Relaxed structures: Fm-3m SrO(100) on C2/m AlNbO4(001)

7 cells of SrO(100) on 4 of AlNbO4(001), with [01-3] along [130]; the film is strained by +1.9% and −3.9% in the plane and +0.8% along its normal. The learned potential PET-MAD placed the film on the substrate, for up to three pairs of terminations. DFT then relaxed up to 6 Å on each side of the interface, with the rest of the substrate held and the rest of the film rigid, and the same atoms of each slab alone.

The interface (24 Al, 24 Nb, 145 O and 49 Sr atoms), relaxed in r2SCAN+rVV10:
242
Lattice="-5.6323 6.0536 0 -9.3872 -6.0536 0 0 0 48" pbc="T T F"
O -11.266 -4.011 6.572
O -7.511 -4.011 6.572
O -9.388 2.042 6.572
O -5.633 2.042 6.572
O -13.142 -1.78 6.705
O -9.387 -1.78 6.705
O -5.632 -1.78 6.705
O -7.51 4.274 6.705
O -11.264 -0.225 6.828
O -7.51 -0.225 6.828
O -3.755 -0.225 6.828
O -5.632 5.829 6.828
Al -11.264 -2.213 6.953
Al -7.509 -2.213 6.953
Al -3.754 -2.213 6.953
Al -5.632 3.841 6.953
Nb -13.143 0.303 7.219
Nb -9.388 0.303 7.219
Nb -5.633 0.303 7.219
Nb -1.878 0.303 7.219
O -11.266 -2.315 8.742
O -7.511 -2.315 8.742
O -3.756 -2.315 8.742
O -5.633 3.739 8.742
O -13.143 0.436 9.008
O -9.389 0.436 9.008
O -5.634 0.436 9.008
O -1.879 0.436 9.008
Nb -11.267 -2.171 10.525
Nb -7.513 -2.171 10.525
Nb -3.758 -2.171 10.525
Nb -5.635 3.883 10.525
O -13.144 -1.645 10.723
O -9.389 -1.645 10.723
O -5.634 -1.645 10.723
O -7.511 4.408 10.723
Al -13.142 0.291 10.858
Al -9.387 0.291 10.858
Al -5.632 0.291 10.858
Al -1.877 0.291 10.858
O -11.266 -3.939 11.113
O -7.511 -3.939 11.113
O -11.264 -0.053 11.081
O -7.509 -0.053 11.081
O -3.754 -0.053 11.081
O -9.388 2.115 11.113
O -5.633 2.115 11.113
O -5.632 6.001 11.081
O -11.265 -2.005 12.808
O -7.51 -2.005 12.808
O -3.755 -2.005 12.808
O -13.142 0.173 12.839
O -9.387 0.173 12.839
O -5.632 0.173 12.839
O -1.877 0.173 12.839
O -5.632 4.049 12.808
Al -11.265 -0.178 13.049
Al -7.51 -0.178 13.049
Al -3.755 -0.178 13.049
Al -5.632 5.876 13.049
O -9.387 -4.296 13.217
O -11.265 1.757 13.217
O -7.51 1.758 13.217
O -3.755 1.757 13.217
Nb -11.265 -3.77 13.424
Nb -7.51 -3.77 13.424
Nb -9.387 2.283 13.424
Nb -5.632 2.283 13.424
O -11.265 -0.332 14.876
O -7.51 -0.332 14.876
O -3.755 -0.332 14.876
O -5.632 5.721 14.876
O -11.265 -3.629 15.211
O -7.51 -3.629 15.211
O -9.387 2.424 15.211
O -5.632 2.424 15.211
Nb -11.265 -0.191 16.663
Nb -7.51 -0.191 16.663
Nb -3.755 -0.191 16.663
Nb -5.632 5.863 16.663
O -13.142 0.335 16.87
O -9.387 0.335 16.87
O -5.632 0.335 16.87
O -1.877 0.335 16.87
Al -11.265 -3.784 17.038
Al -7.51 -3.784 17.038
Al -9.387 2.27 17.038
Al -5.632 2.27 17.038
O -9.387 -4.134 17.248
O -11.265 1.919 17.248
O -7.51 1.919 17.248
O -3.755 1.919 17.248
O -11.265 -1.957 17.279
O -7.51 -1.957 17.279
O -3.755 -1.957 17.279
O -5.632 4.097 17.279
O -11.267 -0.011 18.927
O -5.632 6.04 18.944
O -11.275 -3.901 18.991
O -7.504 -3.9 19.012
O -7.506 -0.035 19.023
O -9.376 2.155 19.017
O -5.639 2.154 18.999
O -3.742 -0.029 19.052
Al -9.388 -4.234 19.181
Al -11.248 1.824 19.18
Al -7.508 1.789 19.236
Al -3.776 1.798 19.236
O -3.767 3.743 19.329
O -9.391 -2.299 19.357
O -5.611 -2.306 19.41
O -7.496 3.729 19.397
Nb -11.267 -1.79 19.487
Nb -5.634 4.275 19.552
Nb -7.495 -1.806 19.662
Nb -3.736 -1.795 19.702
O -9.457 -4.357 21
O -11.206 1.625 21
O -7.484 1.635 21.091
O -3.888 1.756 21.09
O -11.342 -1.637 21.271
O -5.617 4.541 21.337
O -7.489 -1.839 21.44
O -3.648 -1.75 21.487
Nb -9.472 -4.054 22.752
Nb -11.224 1.786 22.762
Nb -7.515 1.626 22.882
Nb -3.876 1.826 22.883
Al -11.349 -1.721 23.01
Al -5.668 4.63 23.111
O -7.523 -3.895 23.209
O -11.394 -3.593 23.196
O -5.513 -2.313 23.349
O -9.443 -2.145 23.334
O -7.479 -0.132 23.438
O -11.215 0.023 23.412
O -3.54 0.098 23.424
O -9.331 2.173 23.354
O -7.287 3.808 23.415
O -3.942 3.996 23.402
O -9.615 -5.742 23.542
Al -7.37 -1.966 23.501
Al -3.545 -1.781 23.51
O -5.691 1.879 23.473
O -7.266 -2.187 25.348
O -3.533 -1.663 25.366
Sr -5.734 -0.128 25.548
Sr -2.132 0.624 25.715
Sr -9.368 -1.012 25.77
Sr -8.141 -4.618 25.888
Sr -6.69 3.183 25.923
O -10.399 -3.281 26.041
Sr -12.713 -1.954 26.005
O -8.004 1.157 26.012
O -4.354 1.87 25.976
Sr -10.204 2.279 25.956
O -5.556 5.288 26.086
O -11.581 0.298 26.174
O -5.699 -0.282 28.382
Sr -4.472 1.878 28.45
O -10.305 2.423 28.434
O -8.128 -4.521 28.468
Sr -10.416 -3.271 28.467
Sr -6.973 -2.364 28.457
O -12.706 -1.979 28.526
Sr -3.442 -1.52 28.488
O -9.186 -1.099 28.469
Sr -11.494 0.203 28.546
O -2.24 0.586 28.456
Sr -7.962 1.036 28.463
O -6.833 3.233 28.467
Sr -5.592 5.391 28.514
Sr -8.136 -4.559 31.063
O -10.416 -3.261 31.063
O -6.929 -2.397 31.063
Sr -12.695 -1.964 31.063
O -3.442 -1.532 31.063
Sr -9.209 -1.099 31.063
Sr -5.722 -0.234 31.063
O -11.489 0.198 31.063
Sr -2.235 0.63 31.063
O -8.002 1.063 31.063
O -4.515 1.927 31.063
Sr -10.282 2.36 31.063
Sr -6.795 3.225 31.063
O -5.588 5.387 31.063
O -8.136 -4.559 33.659
Sr -10.416 -3.261 33.659
Sr -6.929 -2.397 33.659
O -12.695 -1.964 33.659
Sr -3.442 -1.532 33.659
O -9.209 -1.099 33.659
O -5.722 -0.234 33.659
Sr -11.489 0.198 33.659
O -2.235 0.63 33.659
Sr -8.002 1.063 33.659
Sr -4.515 1.927 33.659
O -10.282 2.36 33.659
O -6.795 3.225 33.659
Sr -5.588 5.387 33.659
Sr -8.136 -4.559 36.254
O -10.416 -3.261 36.254
O -6.929 -2.397 36.254
Sr -12.695 -1.964 36.254
O -3.442 -1.532 36.254
Sr -9.209 -1.099 36.254
Sr -5.722 -0.234 36.254
O -11.489 0.198 36.254
Sr -2.235 0.63 36.254
O -8.002 1.063 36.254
O -4.515 1.927 36.254
Sr -10.282 2.36 36.254
Sr -6.795 3.225 36.254
O -5.588 5.387 36.254
O -8.14 -4.556 38.848
Sr -10.416 -3.262 38.85
Sr -6.929 -2.397 38.85
O -12.699 -1.962 38.848
Sr -3.442 -1.532 38.85
O -9.213 -1.097 38.848
O -5.726 -0.232 38.848
Sr -11.488 0.197 38.85
O -2.239 0.632 38.848
Sr -8.002 1.062 38.85
Sr -4.515 1.927 38.85
O -10.285 2.362 38.848
O -6.799 3.227 38.848
Sr -5.588 5.386 38.85
O -10.416 -3.265 41.343
O -6.929 -2.401 41.343
O -3.443 -1.536 41.343
O -11.489 0.194 41.343
O -8.002 1.059 41.343
O -4.516 1.923 41.343
O -5.588 5.383 41.343
Sr -8.138 -4.559 41.42
Sr -12.697 -1.965 41.42
Sr -9.211 -1.1 41.42
Sr -5.724 -0.235 41.42
Sr -2.238 0.629 41.42
Sr -10.284 2.359 41.42
Sr -6.797 3.224 41.42

The strained slab of Fm-3m SrO(100) alone (49 O and 49 Sr atoms), relaxed in r2SCAN+rVV10:
98
Lattice="-5.6323 6.0536 0 -9.3872 -6.0536 0 0 0 28.8" pbc="T T F"
Sr -8.138 -4.544 6.657
O -10.416 -3.248 6.719
O -6.93 -2.383 6.719
Sr -12.697 -1.95 6.657
O -3.443 -1.518 6.719
Sr -9.211 -1.085 6.657
Sr -5.724 -0.22 6.657
O -11.489 0.211 6.719
Sr -2.237 0.645 6.657
O -8.002 1.076 6.719
O -4.516 1.941 6.719
Sr -10.283 2.374 6.657
Sr -6.797 3.239 6.657
O -5.588 5.4 6.719
O -8.137 -4.544 9.193
Sr -10.417 -3.247 9.22
Sr -6.93 -2.382 9.22
O -12.697 -1.949 9.193
Sr -3.444 -1.517 9.22
O -9.21 -1.084 9.193
O -5.723 -0.22 9.193
Sr -11.49 0.213 9.22
O -2.237 0.645 9.193
Sr -8.003 1.077 9.22
Sr -4.516 1.942 9.22
O -10.283 2.375 9.193
O -6.796 3.24 9.193
Sr -5.589 5.401 9.22
Sr -8.136 -4.543 11.804
O -10.416 -3.246 11.804
O -6.929 -2.381 11.804
Sr -12.696 -1.949 11.804
O -3.443 -1.517 11.804
Sr -9.209 -1.084 11.804
Sr -5.722 -0.219 11.804
O -11.489 0.213 11.804
Sr -2.236 0.645 11.804
O -8.002 1.078 11.804
O -4.515 1.942 11.804
Sr -10.282 2.375 11.804
Sr -6.795 3.24 11.804
O -5.588 5.402 11.804
O -8.136 -4.543 14.4
Sr -10.416 -3.246 14.4
Sr -6.929 -2.381 14.4
O -12.696 -1.949 14.4
Sr -3.443 -1.517 14.4
O -9.209 -1.084 14.4
O -5.722 -0.219 14.4
Sr -11.489 0.213 14.4
O -2.236 0.645 14.4
Sr -8.002 1.078 14.4
Sr -4.515 1.942 14.4
O -10.282 2.375 14.4
O -6.795 3.24 14.4
Sr -5.588 5.402 14.4
Sr -8.136 -4.543 16.995
O -10.416 -3.246 16.995
O -6.929 -2.381 16.995
Sr -12.696 -1.949 16.995
O -3.443 -1.517 16.995
Sr -9.209 -1.084 16.995
Sr -5.722 -0.219 16.995
O -11.489 0.213 16.995
Sr -2.236 0.645 16.995
O -8.002 1.078 16.995
O -4.515 1.942 16.995
Sr -10.282 2.375 16.995
Sr -6.795 3.24 16.995
O -5.588 5.402 16.995
O -8.14 -4.541 19.589
Sr -10.416 -3.247 19.591
Sr -6.929 -2.382 19.591
O -12.699 -1.947 19.589
Sr -3.442 -1.517 19.591
O -9.213 -1.082 19.589
O -5.726 -0.217 19.589
Sr -11.489 0.212 19.591
O -2.239 0.648 19.589
Sr -8.002 1.077 19.591
Sr -4.515 1.942 19.591
O -10.286 2.377 19.589
O -6.799 3.242 19.589
Sr -5.588 5.401 19.591
O -10.416 -3.25 22.084
O -6.929 -2.385 22.084
O -3.443 -1.521 22.084
O -11.489 0.209 22.084
O -8.002 1.074 22.084
O -4.516 1.939 22.084
O -5.588 5.398 22.084
Sr -8.138 -4.544 22.161
Sr -12.698 -1.95 22.161
Sr -9.211 -1.085 22.161
Sr -5.724 -0.22 22.161
Sr -2.238 0.645 22.161
Sr -10.284 2.374 22.161
Sr -6.797 3.239 22.161
